Relaxed surfaces of Si2Se (P21212)

Miller indices refer to the conventional cell with roughly a = 5.4 Å, b = 3.8 Å, c = 6.0 Å. A slab's termination, or an adsorbate's site, needn't be the most stable one. Unless it was free, the lattice is the bulk crystal's, which may come from another functional.

A (001) slab (6 Se and 12 Si atoms), relaxed in r2SCAN+rVV10:
18
Lattice="3.8773 0 0 0 5.485 0 0 0 31.0339" pbc="T T F"
Se 0 0 6.933
Si 0.14 1.572 8.622
Si 3.737 3.913 8.622
Si 2.078 1.167 9.941
Si 1.799 4.318 9.941
Se 1.939 2.743 11.629
Se 0 0 13.172
Si 0.146 1.577 14.859
Si 3.731 3.908 14.859
Si 2.085 1.165 16.175
Si 1.792 4.32 16.175
Se 1.939 2.743 17.862
Se 0 0 19.405
Si 0.14 1.576 21.093
Si 3.738 3.909 21.093
Si 2.079 1.171 22.412
Si 1.799 4.314 22.412
Se 1.939 2.743 24.101
